Relaxed structures from a DFT study of these cases:
- N on Si's site with added H near the interface of SiO2 on Si(001)
- N on Si's site near the interface of SiO2 on Si(001)

They can include metastable forms and reference structures, such as a clean host or a free molecule. Learned potentials proposed many of the starting structures, and made any amorphous part.

A periodic cell (H6NO86Si165, net moment 1 μB), relaxed in r2SCAN:
258
Lattice="12.1738 0 0 0 12.1738 0 -0.3008 0.1299 29.8115" pbc="T T T"
O 0.965 8.323 0.005
O 5.971 6.061 0.105
Si 9.353 11.253 0.104
O 3.806 1.385 0.216
Si 2.461 8.947 0.404
Si 2.253 0.924 0.541
O 10.407 10.088 0.476
Si 4.483 5.545 0.643
Si 11.724 7.678 0.637
Si 7.108 10.563 0.624
Si 5.287 1.915 0.699
Si 11.901 3.905 0.741
Si 7.458 6.608 0.676
Si 9.553 3.278 0.9
O 9.868 0.301 1.018
Si 2.312 10.98 1.68
Si 3.51 7.333 1.825
Si 6.105 0.071 1.927
Si 7.195 8.583 1.929
Si 10.897 9.432 1.922
Si 1.104 2.428 1.96
Si 8.402 4.955 2.046
Si 12.089 5.866 1.991
Si 4.814 3.727 2.075
Si 9.65 1.389 2.227
Si 4.16 11.556 3.148
Si 5.315 8.002 3.24
Si 0.504 10.416 3.166
Si 2.911 3.133 3.323
Si 1.754 6.636 3.264
Si 9.028 9.085 3.332
Si 7.792 0.678 3.442
Si 6.628 4.27 3.424
Si 10.235 5.548 3.398
Si 11.567 1.778 3.463
Si 1.108 8.545 4.546
Si 3.533 1.212 4.574
Si 5.973 6.171 4.646
Si 4.73 9.796 4.627
Si 10.853 3.673 4.713
Si 2.348 4.911 4.728
Si 8.423 10.947 4.677
Si 12.113 12.103 4.733
Si 7.181 2.462 4.804
Si 9.632 7.337 4.769
Si 1.768 0.602 6.032
Si 5.311 1.811 6.049
Si 4.182 5.522 6.047
Si 11.504 7.966 6.026
Si 2.912 9.149 5.978
Si 6.566 10.358 6.014
Si 9.032 3.066 6.098
Si 0.505 4.299 6.058
Si 7.774 6.729 6.067
Si 10.245 11.542 6.051
Si 9.642 1.21 7.399
Si 1.128 2.448 7.383
Si 4.755 3.669 7.392
Si 8.379 4.899 7.434
Si 12.08 6.13 7.4
Si 3.542 7.347 7.387
Si 7.162 8.551 7.413
Si 10.861 9.747 7.432
Si 2.341 10.954 7.395
Si 5.952 12.157 7.413
Si 7.799 0.62 8.744
Si 11.468 1.837 8.738
Si 10.237 5.513 8.743
Si 2.946 3.07 8.757
Si 6.545 4.282 8.802
Si 1.732 6.721 8.76
Si 5.354 7.927 8.791
Si 9 9.143 8.758
Si 0.519 10.384 8.774
Si 4.138 11.521 8.803
Si -0.089 0.048 10.127
Si 3.554 1.231 10.106
Si 7.204 2.446 10.112
Si 10.859 3.674 10.087
Si 2.358 4.898 10.125
Si 9.571 7.297 10.106
Si 1.105 8.539 10.117
Si 8.41 10.98 10.115
Si 5.901 6.105 10.201
Si 4.729 9.694 10.201
Si 0.537 4.261 11.431
Si 11.411 7.932 11.406
Si 1.737 0.666 11.489
Si 5.384 1.833 11.465
Si 9.034 3.082 11.456
Si 7.777 6.669 11.514
Si 6.584 10.378 11.485
Si 10.249 11.603 11.466
Si 4.068 5.52 11.639
Si 2.885 9.039 11.579
Si 12.004 6.078 12.67
Si 9.672 1.283 12.811
Si 7.166 8.533 12.803
Si 10.835 9.741 12.777
Si 2.341 10.968 12.77
Si 1.191 2.514 12.878
Si 4.799 3.633 12.858
Si 8.409 4.84 12.899
Si 6.005 12.219 12.853
Si 3.358 7.271 13.17
Si 10.337 5.466 14.133
Si 8.989 9.168 14.129
Si 0.571 10.184 14.072
Si 7.856 0.723 14.19
Si 11.512 1.875 14.165
Si 5.356 7.987 14.208
Si 4.133 11.608 14.151
Si 3.01 3.172 14.289
Si 6.566 4.229 14.294
N 2.2 6.848 14.536
Si -0.039 12.111 15.335
Si 2.495 5.279 15.447
Si 9.749 7.342 15.392
Si 1.351 8.258 15.394
Si 6.009 6.18 15.527
Si 8.427 11.039 15.479
Si 3.582 1.189 15.646
Si 10.946 3.692 15.59
Si 4.827 9.838 15.566
Si 7.176 2.397 15.753
Si 7.989 6.595 16.668
Si 11.449 8.276 16.712
Si 10.426 11.317 16.669
Si 1.783 0.092 16.772
Si 0.733 4.393 16.778
Si 2.896 9.329 16.794
Si 6.489 10.954 16.807
Si 8.929 3.559 16.881
O 11.073 9.837 16.931
Si 5.559 1.072 17.003
Si 4.278 5.639 17.003
O 8.322 5.063 17.148
O 2.245 10.761 17.221
H 4.603 4.331 17.646
O 0.405 5.701 17.668
O 1.271 3.295 17.87
O 7.895 7.654 17.907
H 10.242 12.021 17.966
O 1.291 0.722 18.196
O 3.127 8.48 18.194
O 6.902 10.174 18.208
O 11.447 7.832 18.293
O 9.301 3.124 18.42
Si 4.176 7.33 18.68
Si 7.07 8.685 18.832
Si 1.628 2.117 18.926
Si 11.715 6.353 18.856
O 10.329 5.555 19.016
O 5.588 8.066 19.001
Si 4.636 1.352 19.204
O 3.222 2.183 19.229
Si 9.653 4.204 19.588
O 4.361 12.024 19.802
O 5.634 2.15 20.204
O 0.414 6.357 20.193
O 3.719 6.753 20.154
O 7.888 8.82 20.217
O 0.758 2.138 20.296
O 8.348 4.644 20.397
O 10.738 3.514 20.528
H 2.154 11.028 20.574
O 6.051 5.725 20.811
Si 3.482 11.407 21.047
O 10.614 0.935 21.079
O 8.014 1.484 21.067
Si 11.549 2.273 21.127
H 2.407 7.996 21.104
O 8.768 11.162 21.098
Si 4.702 6.383 21.411
Si 6.568 2.037 21.519
Si 7.258 4.932 21.529
Si 8.155 9.727 21.532
Si 9.148 0.466 21.614
Si 0.545 6.962 21.68
O 4.218 10.116 21.689
O 1.723 8.06 21.78
O 6.74 3.523 22.14
O 11.324 7.664 22.073
O 3.362 0.375 22.194
O 5.09 7.724 22.212
O 3.992 5.274 22.344
O 6.741 9.863 22.294
O 9.209 9.069 22.546
O 5.88 1.078 22.641
O 0.797 5.689 22.647
Si 5.262 9.287 22.59
O 11.817 2.675 22.675
O 7.791 5.849 22.755
O 9.069 0.532 23.231
Si 4.351 1.149 23.206
O 3.92 2.7 23.167
O 9.983 4.582 23.191
Si 10.396 8.25 23.243
Si 3.883 4.245 23.589
Si 11.024 3.514 23.819
Si 8.964 5.652 23.856
O 9.737 7.045 24.113
Si 1.086 5.31 24.182
O 11.299 9.152 24.247
O 5.017 9.454 24.192
O 2.463 4.499 24.304
O 11.318 0.225 24.452
Si 9.87 0.928 24.568
O 4.254 0.463 24.679
O 10.124 2.515 24.711
O -0.082 4.32 24.725
O 5.053 4.525 24.681
O 1.143 6.668 25.039
O 1.711 11.989 24.965
O 4.807 7.068 25.123
O 8.389 5.104 25.256
Si 5.448 8.517 25.448
O 7.074 8.492 25.606
Si 0.234 12.157 25.607
Si 3.1 12.28 25.761
O 9.074 0.445 25.869
Si 4.949 5.637 25.855
Si 11.19 9.383 25.856
O 9.597 9.426 26.118
O -0.235 10.759 26.316
Si 1.128 7.382 26.486
O 2.272 8.528 26.497
O 0.322 1.324 26.555
Si 8.076 9.268 26.626
O 2.918 1.398 26.732
Si 7.751 5.084 26.734
O 6.287 5.766 26.741
O 11.876 8.141 26.656
O 3.328 11.011 26.732
O 3.682 5.269 26.768
O 7.461 10.758 26.804
O 4.83 8.979 26.878
O 7.448 3.568 27.19
Si 8.285 12.104 27.163
Si 3.334 9.483 27.255
Si 1.562 1.934 27.451
O 1.754 3.556 27.603
O 1.393 6.216 27.6
O 7.274 1.047 27.727
O 8.736 5.888 27.744
Si 2.482 5.01 27.81
O 8.159 8.479 28.034
Si 7.279 2.517 28.397
O 9.321 11.742 28.353
Si 8.733 7.153 28.791
O 3.019 9.381 28.843
O 1.266 1.223 28.88
H -0.169 4.271 29.144
O 5.886 2.596 29.238
H 6.017 10.478 29.193
O 8.553 2.79 29.349
O 3.161 5.142 29.276
O 10.262 7.423 29.323

A periodic cell (H6NO86Si165, charge +1), relaxed in r2SCAN:
258
Lattice="12.1738 0 0 0 12.1738 0 -0.3008 0.1299 29.8115" pbc="T T T"
O 0.948 8.35 0.006
O 5.955 6.107 0.099
Si 9.352 11.28 0.114
O 3.79 1.427 0.211
Si 2.443 8.974 0.401
Si 2.243 0.953 0.539
O 10.405 10.113 0.478
Si 4.466 5.584 0.629
Si 11.71 7.701 0.634
Si 7.105 10.602 0.628
Si 5.273 1.959 0.686
Si 11.891 3.944 0.726
Si 7.447 6.647 0.663
Si 9.543 3.313 0.887
O 9.879 0.329 1.022
Si 2.311 11.013 1.677
Si 3.504 7.372 1.822
Si 6.101 0.119 1.917
Si 1.098 2.472 1.946
Si 7.196 8.623 1.927
Si 10.895 9.461 1.923
Si 8.399 4.998 2.032
Si 12.087 5.897 1.99
Si 4.809 3.773 2.064
Si 9.651 1.429 2.216
Si 4.162 11.6 3.141
Si 5.315 8.048 3.233
Si 0.502 10.454 3.16
Si 2.904 3.184 3.308
Si 1.75 6.68 3.26
Si 9.027 9.135 3.334
Si 7.79 0.73 3.429
Si 6.628 4.324 3.408
Si 10.229 5.592 3.388
Si 11.564 1.831 3.454
Si 1.112 8.591 4.543
Si 3.533 1.266 4.553
Si 5.983 6.223 4.639
Si 4.743 9.844 4.622
Si 10.856 3.726 4.707
Si 2.352 4.96 4.722
Si 8.43 11.009 4.672
Si 12.113 12.152 4.716
Si 7.193 2.523 4.786
Si 9.637 7.384 4.76
Si 1.767 0.659 6.005
Si 5.319 1.877 6.014
Si 4.191 5.579 6.035
Si 11.505 8.018 6.019
Si 2.921 9.202 5.967
Si 6.582 10.409 6.011
Si 10.251 11.616 6.049
Si 9.038 3.124 6.094
Si 0.508 4.36 6.051
Si 7.787 6.782 6.064
Si 5.972 0.063 7.373
Si 9.668 1.291 7.413
Si 1.134 2.504 7.361
Si 4.775 3.728 7.371
Si 8.404 4.958 7.436
Si 12.089 6.191 7.4
Si 3.557 7.403 7.379
Si 7.19 8.603 7.417
Si 10.853 9.807 7.411
Si 2.347 11.02 7.365
Si 7.811 0.677 8.725
Si 2.958 3.125 8.715
Si 0.511 10.457 8.725
Si 4.158 11.614 8.742
Si 11.497 1.946 8.764
Si 6.565 4.335 8.786
Si 10.255 5.582 8.76
Si 1.743 6.793 8.755
Si 5.372 7.986 8.781
Si 9.023 9.197 8.781
Si -0.101 0.105 10.091
Si 3.574 1.305 10.07
Si 7.255 2.507 10.095
Si 2.378 4.94 10.086
Si 9.617 7.359 10.146
Si 1.101 8.637 10.08
Si 4.757 9.81 10.126
Si 8.395 11.043 10.116
Si 10.924 3.795 10.157
Si 5.939 6.157 10.188
Si 1.734 0.727 11.417
Si 5.427 1.882 11.419
Si 11.468 7.998 11.447
Si 10.233 11.68 11.44
Si 9.08 3.139 11.465
Si 0.618 4.443 11.531
Si 7.803 6.719 11.526
Si 2.917 9.201 11.46
Si 6.563 10.427 11.49
Si 4.073 5.58 11.581
Si 10.776 9.824 12.746
Si 2.304 11.069 12.749
Si 9.681 1.33 12.83
Si 1.14 2.52 12.831
Si 4.91 3.703 12.8
Si 7.06 8.542 12.808
Si 6 0.113 12.861
Si 8.553 4.915 12.905
Si 0.215 6.367 12.895
Si 3.186 7.38 12.95
N 1.593 7.127 13.811
Si 0.481 10.368 14.04
Si 3.08 3.014 14.062
Si 8.92 9.199 14.093
Si 4.11 11.664 14.143
Si 7.863 0.743 14.208
Si 11.508 1.921 14.219
Si 10.527 5.571 14.157
Si 5.182 7.957 14.19
Si 6.668 4.266 14.281
Si 1.179 8.351 15.102
Si 9.686 7.382 15.355
Si -0.087 12.173 15.435
Si 5.953 6.156 15.507
Si 4.778 9.855 15.546
Si 8.4 11.037 15.49
Si 10.995 3.746 15.628
Si 7.195 2.414 15.769
Si 3.558 1.156 15.864
Si 2.939 3.768 16.173
Si 11.425 8.276 16.606
Si 2.836 9.127 16.623
Si 7.955 6.6 16.653
Si 10.382 11.277 16.734
Si 6.457 10.938 16.817
Si 8.948 3.58 16.899
Si 1.739 12.076 16.893
O 11.032 9.798 17.028
Si 5.599 1.065 17.078
Si 0.756 3.95 17.051
O 8.34 5.087 17.142
O 2.105 10.5 17.144
Si 4.584 5.244 17.18
O 0.811 5.44 17.707
H 5.488 4.334 17.944
O 7.894 7.651 17.899
O 3.059 8.111 17.908
H 10.166 11.974 18.028
O 11.667 7.614 18.071
O 6.845 10.139 18.206
O 0.702 2.898 18.291
O 1.372 0.392 18.402
O 9.292 3.102 18.424
Si 4.158 7.12 18.602
Si 11.982 6.196 18.75
O 5.514 7.989 18.822
Si 6.996 8.639 18.808
O 10.614 5.351 18.898
Si 1.522 1.807 19.166
O 3.123 2.124 19.244
Si 4.579 1.333 19.254
Si 9.799 4.13 19.589
O 4.321 11.988 19.802
O 0.547 6.383 20.149
O 3.747 6.668 20.122
O 7.735 8.766 20.232
O 5.542 2.153 20.262
O 8.544 4.726 20.401
O 10.828 3.338 20.515
O 0.793 1.743 20.6
H 2.144 10.973 20.631
O 6.133 5.717 20.755
O 7.955 1.404 21.028
O 8.677 11.092 21.142
Si 3.482 11.352 21.073
O 10.542 0.807 21.163
H 2.484 7.972 21.165
Si 11.525 2.094 21.254
Si 4.755 6.314 21.375
Si 6.557 2.037 21.525
Si 7.367 4.95 21.476
Si 8.094 9.642 21.552
Si 9.054 0.394 21.659
Si 0.596 6.941 21.663
O 4.239 10.051 21.657
O 1.797 8.005 21.838
O 11.377 7.664 22.023
O 6.841 3.532 22.062
O 3.402 0.322 22.213
O 5.085 7.661 22.188
O 4.062 5.19 22.295
O 6.73 9.777 22.393
O 9.205 8.957 22.475
O 0.766 5.644 22.617
Si 5.235 9.216 22.608
O 5.891 1.119 22.69
O 7.827 5.867 22.731
O 11.752 2.579 22.774
Si 4.353 1.134 23.234
O 3.878 2.671 23.177
O 9.968 4.537 23.2
Si 10.429 8.216 23.198
O 8.968 0.543 23.27
Si 3.884 4.22 23.581
Si 10.987 3.482 23.88
Si 8.979 5.646 23.85
O 9.81 7.007 24.089
Si 1.065 5.299 24.162
O 11.284 9.162 24.201
O 4.928 9.395 24.192
O 2.465 4.527 24.271
O 11.248 0.226 24.464
Si 9.801 0.93 24.598
O 4.237 0.448 24.7
O -0.087 4.303 24.734
O 5.047 4.492 24.682
O 10.063 2.515 24.782
O 1.669 12.01 24.95
O 1.109 6.669 25
O 4.785 7.03 25.138
O 8.378 5.135 25.251
Si 5.402 8.489 25.458
O 7.03 8.495 25.595
Si 0.19 12.161 25.599
Si 11.156 9.382 25.814
Si 3.057 12.279 25.759
O 9.008 0.441 25.891
Si 4.936 5.598 25.864
O 9.559 9.434 26.059
O -0.263 10.749 26.292
Si 1.089 7.375 26.453
O 2.231 8.522 26.487
O 0.283 1.32 26.56
O 11.832 8.132 26.613
Si 8.05 9.268 26.603
O 2.88 1.396 26.731
Si 7.746 5.074 26.732
O 3.277 11.003 26.719
O 3.665 5.223 26.768
O 6.271 5.733 26.753
O 7.425 10.747 26.826
O 4.786 8.966 26.88
O 7.465 3.545 27.161
Si 3.29 9.478 27.245
Si 8.239 12.097 27.189
Si 1.526 1.932 27.453
O 1.722 3.552 27.618
O 1.363 6.206 27.562
O 7.233 1.037 27.772
Si 2.454 5.008 27.805
O 8.724 5.872 27.756
O 8.163 8.471 28.002
Si 7.263 2.528 28.393
O 9.302 11.75 28.359
Si 8.726 7.157 28.779
O 2.989 9.392 28.835
O 1.241 1.221 28.885
H -0.178 4.325 29.132
O 5.866 2.649 29.226
H 6.017 10.513 29.197
O 3.13 5.184 29.272
O 10.251 7.434 29.324
O 8.532 2.813 29.35

A periodic cell (H6NO86Si165, charge +1), relaxed in r2SCAN:
258
Lattice="12.1738 0 0 0 12.1738 0 -0.3008 0.1299 29.8115" pbc="T T T"
O 0.976 8.333 0.02
O 5.988 6.076 0.122
Si 9.371 11.261 0.113
O 3.826 1.394 0.237
Si 2.473 8.956 0.414
O 10.426 10.099 0.491
Si 2.274 0.931 0.554
Si 11.734 7.685 0.643
Si 7.128 10.573 0.639
Si 5.307 1.926 0.715
Si 4.498 5.556 0.65
Si 7.477 6.62 0.686
Si 11.919 3.914 0.751
Si 9.571 3.289 0.909
O 9.884 0.311 1.028
Si 2.336 10.987 1.698
Si 3.53 7.344 1.837
Si 6.128 0.082 1.944
Si 7.219 8.597 1.947
Si 10.915 9.441 1.934
Si 1.123 2.437 1.97
Si 12.107 5.876 1.999
Si 4.833 3.741 2.087
Si 8.422 4.967 2.056
Si 9.669 1.398 2.235
Si 0.524 10.424 3.178
Si 4.188 11.562 3.167
Si 2.929 3.143 3.332
Si 1.774 6.646 3.272
Si 5.338 8.012 3.255
Si 6.651 4.285 3.435
Si 10.255 5.559 3.407
Si 9.051 9.104 3.352
Si 7.815 0.692 3.458
Si 11.586 1.788 3.472
Si 3.554 1.223 4.582
Si 1.133 8.554 4.557
Si 10.876 3.684 4.721
Si 2.369 4.922 4.737
Si 6.001 6.184 4.662
Si 4.768 9.803 4.651
Si 8.453 10.97 4.701
Si -0.042 12.112 4.743
Si 7.209 2.479 4.818
Si 9.657 7.348 4.779
Si 1.786 0.613 6.037
Si 11.529 7.977 6.036
Si 2.939 9.159 5.987
Si 6.61 10.362 6.047
Si 5.335 1.824 6.052
Si 9.061 3.082 6.115
Si 0.526 4.311 6.066
Si 4.206 5.531 6.054
Si 7.807 6.74 6.085
Si 10.272 11.572 6.081
Si 9.68 1.249 7.441
Si 1.147 2.458 7.388
Si 4.78 3.679 7.397
Si -0.07 6.142 7.411
Si 3.572 7.356 7.394
Si 10.882 9.758 7.439
Si 2.363 10.966 7.397
Si 5.983 12.178 7.418
Si 8.419 4.915 7.455
Si 7.223 8.552 7.455
Si 7.825 0.636 8.758
Si 11.511 1.891 8.793
Si 2.966 3.07 8.751
Si 6.577 4.285 8.8
Si 10.275 5.53 8.778
Si 1.758 6.732 8.765
Si 5.387 7.934 8.796
Si 9.07 9.135 8.822
Si 0.532 10.404 8.768
Si 4.162 11.544 8.794
Si -0.079 0.057 10.131
Si 3.573 1.242 10.109
Si 7.235 2.463 10.127
Si 2.385 4.896 10.114
Si 1.118 8.559 10.103
Si 8.427 10.99 10.125
Si 10.92 3.743 10.172
Si 5.958 6.111 10.192
Si 9.67 7.287 10.201
Si 4.762 9.721 10.18
Si 1.746 0.664 11.48
Si 5.406 1.84 11.465
Si 9.067 3.104 11.477
Si 0.628 4.343 11.546
Si 7.813 6.679 11.537
Si 11.538 7.923 11.534
Si 2.895 9.091 11.522
Si 6.594 10.388 11.487
Si 10.252 11.625 11.468
Si 4.113 5.493 11.593
Si 9.673 1.294 12.826
Si 7.108 8.524 12.806
Si 10.794 9.76 12.782
Si 2.322 10.972 12.775
Si 1.2 2.489 12.884
Si 4.838 3.637 12.864
Si 8.501 4.876 12.92
Si 6.003 12.221 12.854
Si 0.203 6.194 12.982
Si 3.303 7.261 13.014
Si 8.937 9.169 14.135
Si 0.509 10.251 14.065
Si 4.124 11.597 14.141
Si 7.847 0.724 14.196
Si 11.501 1.9 14.184
Si 10.454 5.522 14.194
N 1.732 6.711 14.172
Si 5.264 7.948 14.207
Si 3.026 3.11 14.267
Si 6.616 4.233 14.3
Si 2.338 5.19 15.334
Si 1.183 8.275 15.323
Si 9.683 7.355 15.418
Si -0.095 12.144 15.373
Si 5.96 6.156 15.517
Si 8.387 11.036 15.486
Si 10.892 3.69 15.63
Si 4.788 9.82 15.555
Si 3.563 1.147 15.658
Si 7.148 2.379 15.763
Si 7.924 6.583 16.688
Si 11.346 8.304 16.746
Si 2.849 9.254 16.728
Si 10.365 11.338 16.703
Si 0.669 4.332 16.808
Si 6.447 10.938 16.811
Si 1.75 12.221 16.773
Si 8.867 3.547 16.905
Si 4.129 5.681 16.882
Si 5.528 1.055 17.014
O 11.002 9.861 17.014
O 2.117 10.657 17.106
O 8.257 5.052 17.158
H 4.264 4.302 17.445
O 0.475 5.662 17.704
O 1.231 3.197 17.839
O 7.868 7.648 17.919
H 10.167 12.076 17.977
O 3.041 8.441 18.149
O 1.349 0.634 18.24
O 6.859 10.162 18.208
O 11.449 7.795 18.29
O 9.244 3.109 18.435
Si 4.104 7.303 18.645
Si 7.013 8.67 18.832
Si 1.623 2.063 18.938
Si 11.733 6.318 18.859
O 5.525 8.04 18.909
O 10.352 5.502 18.963
Si 4.618 1.343 19.22
O 3.213 2.193 19.232
Si 9.644 4.189 19.592
O 4.322 12.014 19.798
O 3.698 6.721 20.122
O 5.634 2.132 20.2
O 0.399 6.347 20.209
O 7.803 8.805 20.229
O 0.74 2.099 20.293
O 8.361 4.683 20.402
O 10.728 3.483 20.514
H 2.121 11.033 20.597
O 6.046 5.737 20.799
O 10.599 0.907 21.084
O 8.013 1.481 21.078
Si 11.532 2.245 21.132
H 2.387 8.012 21.109
O 8.73 11.149 21.088
Si 3.454 11.408 21.062
Si 4.684 6.375 21.395
Si 6.565 2.036 21.522
Si 7.253 4.946 21.527
Si 8.114 9.717 21.538
Si 9.131 0.443 21.622
Si 0.528 6.964 21.696
O 4.192 10.116 21.693
O 1.705 8.065 21.784
O 6.734 3.53 22.118
O 11.306 7.669 22.071
O 3.354 0.385 22.197
O 5.052 7.728 22.184
O 3.983 5.267 22.331
O 6.711 9.862 22.314
O 9.184 9.055 22.531
O 5.874 1.083 22.645
Si 5.23 9.283 22.598
O 11.802 2.669 22.67
O 0.782 5.694 22.66
O 7.776 5.852 22.762
O 9.062 0.496 23.238
Si 4.345 1.154 23.214
O 3.914 2.704 23.166
O 9.977 4.589 23.184
Si 10.377 8.254 23.243
Si 3.875 4.248 23.589
Si 11.008 3.512 23.814
Si 8.956 5.654 23.858
O 9.725 7.048 24.114
Si 1.075 5.306 24.194
O 11.279 9.159 24.243
O 4.987 9.441 24.197
O 2.456 4.502 24.303
O 11.318 0.239 24.462
Si 9.86 0.921 24.571
O 4.25 0.464 24.682
O 10.095 2.514 24.692
O -0.092 4.308 24.724
O 5.048 4.529 24.676
O 1.707 11.998 24.973
O 1.133 6.66 25.054
O 4.806 7.065 25.129
O 8.39 5.102 25.26
Si 5.438 8.516 25.457
O 7.065 8.504 25.611
Si 0.231 12.163 25.617
Si 3.097 0.111 25.768
O 9.07 0.447 25.878
Si 4.949 5.633 25.859
Si 11.182 9.387 25.855
O 9.59 9.432 26.121
O -0.24 10.76 26.316
Si 1.122 7.383 26.497
O 2.264 8.53 26.509
O 0.323 1.325 26.575
Si 8.071 9.274 26.633
O 2.921 1.404 26.739
Si 7.755 5.085 26.74
O 6.287 5.76 26.744
O 11.868 8.144 26.655
O 3.323 11.014 26.737
O 3.682 5.264 26.772
O 7.459 10.764 26.824
O 4.823 8.979 26.886
O 7.461 3.569 27.2
Si 8.29 12.107 27.177
Si 3.329 9.487 27.261
Si 1.567 1.937 27.464
O 1.758 3.559 27.623
O 1.395 6.22 27.614
O 8.739 5.893 27.749
O 7.285 1.05 27.753
Si 2.486 5.015 27.821
O 8.161 8.483 28.04
Si 7.294 2.524 28.411
O 9.334 11.743 28.361
Si 8.743 7.16 28.793
O 1.284 1.224 28.896
O 3.023 9.391 28.853
H -0.15 4.28 29.155
H 6.026 10.486 29.216
O 5.905 2.609 29.258
O 3.175 5.155 29.285
O 10.271 7.431 29.332
O 8.57 2.803 29.361
